Relaxed surfaces of Pt5GaAs (P4/mmm)

Miller indices refer to the conventional cell with roughly a = 3.9 Å, c = 6.9 Å. A slab's termination, or an adsorbate's site, needn't be the most stable one. Unless it was free, the lattice is the bulk crystal's, which may come from another functional.

A (001) slab with H added as an adsorbate (4 As, 4 Ga, 1 H and 20 Pt atoms), relaxed in r2SCAN with the first 23 atoms held:
29
Lattice="5.5871 0 0 0 5.5871 0 0 0 28.3386" pbc="T T F"
As 0 0 6.085
Pt 1.434 1.434 7.486
Pt 4.153 1.434 7.486
Pt 1.434 4.153 7.486
Pt 4.153 4.153 7.486
Pt 0 0 9.39
Ga 2.794 0 9.39
Ga 0 2.794 9.39
Pt 2.794 2.794 9.39
Pt 1.397 1.397 11.332
Pt 4.19 1.397 11.332
Pt 1.397 4.19 11.332
Pt 4.19 4.19 11.332
As 0 0 12.919
As 2.794 2.794 12.919
Pt 1.397 1.397 14.507
Pt 4.19 1.397 14.507
Pt 1.397 4.19 14.507
Pt 4.19 4.19 14.507
Pt 0 0 16.449
Ga 2.794 0 16.449
Ga 0 2.794 16.449
Pt 2.794 2.794 16.449
Pt 1.371 4.219 18.347
Pt 4.217 4.219 18.347
Pt 1.391 1.369 18.394
Pt 4.196 1.369 18.394
H 0 1.047 19.383
As 2.794 2.85 19.815

A (001) slab with H added as an adsorbate (4 As, 4 Ga, 1 H and 20 Pt atoms), relaxed in r2SCAN with the first 23 atoms held:
29
Lattice="5.5871 0 0 0 5.5871 0 0 0 28.3386" pbc="T T F"
As 0 0 6.085
Pt 1.434 1.434 7.486
Pt 4.153 1.434 7.486
Pt 1.434 4.153 7.486
Pt 4.153 4.153 7.486
Pt 0 0 9.39
Ga 2.794 0 9.39
Ga 0 2.794 9.39
Pt 2.794 2.794 9.39
Pt 1.397 1.397 11.332
Pt 4.19 1.397 11.332
Pt 1.397 4.19 11.332
Pt 4.19 4.19 11.332
As 0 0 12.919
As 2.794 2.794 12.919
Pt 1.397 1.397 14.507
Pt 4.19 1.397 14.507
Pt 1.397 4.19 14.507
Pt 4.19 4.19 14.507
Pt 0 0 16.449
Ga 2.794 0 16.449
Ga 0 2.794 16.449
Pt 2.794 2.794 16.449
Pt 1.377 1.377 18.352
Pt 4.231 1.374 18.381
Pt 1.374 4.231 18.381
Pt 4.215 4.215 18.391
H 5.276 5.276 19.164
As 2.779 2.779 19.8

A (001) slab with SH added as an adsorbate (4 As, 4 Ga, 1 H, 20 Pt and 1 S atoms), relaxed in r2SCAN with the first 23 atoms held:
30
Lattice="5.5871 0 0 0 5.5871 0 0 0 28.3386" pbc="T T F"
As 0 0 6.085
Pt 1.434 1.434 7.486
Pt 4.153 1.434 7.486
Pt 1.434 4.153 7.486
Pt 4.153 4.153 7.486
Pt 0 0 9.39
Ga 2.794 0 9.39
Ga 0 2.794 9.39
Pt 2.794 2.794 9.39
Pt 1.397 1.397 11.332
Pt 4.19 1.397 11.332
Pt 1.397 4.19 11.332
Pt 4.19 4.19 11.332
As 0 0 12.919
As 2.794 2.794 12.919
Pt 1.397 1.397 14.507
Pt 4.19 1.397 14.507
Pt 1.397 4.19 14.507
Pt 4.19 4.19 14.507
Pt 0 0 16.449
Ga 2.794 0 16.449
Ga 0 2.794 16.449
Pt 2.794 2.794 16.449
Pt 1.413 1.413 18.413
Pt 4.174 1.413 18.413
Pt 1.413 4.174 18.413
Pt 4.174 4.174 18.413
S 0 0 19.627
As 2.794 2.794 19.982
H 0 0 20.991

A (001) slab with SH added as an adsorbate (4 As, 4 Ga, 1 H, 20 Pt and 1 S atoms), relaxed in r2SCAN with the first 23 atoms held:
30
Lattice="5.5871 0 0 0 5.5871 0 0 0 28.3386" pbc="T T F"
As 0 0 6.085
Pt 1.434 1.434 7.486
Pt 4.153 1.434 7.486
Pt 1.434 4.153 7.486
Pt 4.153 4.153 7.486
Pt 0 0 9.39
Ga 2.794 0 9.39
Ga 0 2.794 9.39
Pt 2.794 2.794 9.39
Pt 1.397 1.397 11.332
Pt 4.19 1.397 11.332
Pt 1.397 4.19 11.332
Pt 4.19 4.19 11.332
As 0 0 12.919
As 2.794 2.794 12.919
Pt 1.397 1.397 14.507
Pt 4.19 1.397 14.507
Pt 1.397 4.19 14.507
Pt 4.19 4.19 14.507
Pt 0 0 16.449
Ga 2.794 0 16.449
Ga 0 2.794 16.449
Pt 2.794 2.794 16.449
Pt 1.379 4.248 18.309
Pt 4.208 4.248 18.309
Pt 1.417 1.443 18.46
Pt 4.17 1.443 18.46
As 2.794 3.015 19.883
S 0 0.84 20.2
H 0 2.009 20.897

A (001) slab (4 As, 4 Ga and 20 Pt atoms), relaxed in r2SCAN with the first 23 atoms held:
28
Lattice="5.5871 0 0 0 5.5871 0 0 0 28.3386" pbc="T T F"
As 0 0 6.085
Pt 1.434 1.434 7.486
Pt 4.153 1.434 7.486
Pt 1.434 4.153 7.486
Pt 4.153 4.153 7.486
Pt 0 0 9.39
Ga 2.794 0 9.39
Ga 0 2.794 9.39
Pt 2.794 2.794 9.39
Pt 1.397 1.397 11.332
Pt 4.19 1.397 11.332
Pt 1.397 4.19 11.332
Pt 4.19 4.19 11.332
As 0 0 12.919
As 2.794 2.794 12.919
Pt 1.397 1.397 14.507
Pt 4.19 1.397 14.507
Pt 1.397 4.19 14.507
Pt 4.19 4.19 14.507
Pt 0 0 16.449
Ga 2.794 0 16.449
Ga 0 2.794 16.449
Pt 2.794 2.794 16.449
Pt 1.358 1.367 18.343
Pt 4.229 1.367 18.343
Pt 1.363 4.233 18.352
Pt 4.224 4.233 18.352
As 2.794 2.796 19.748
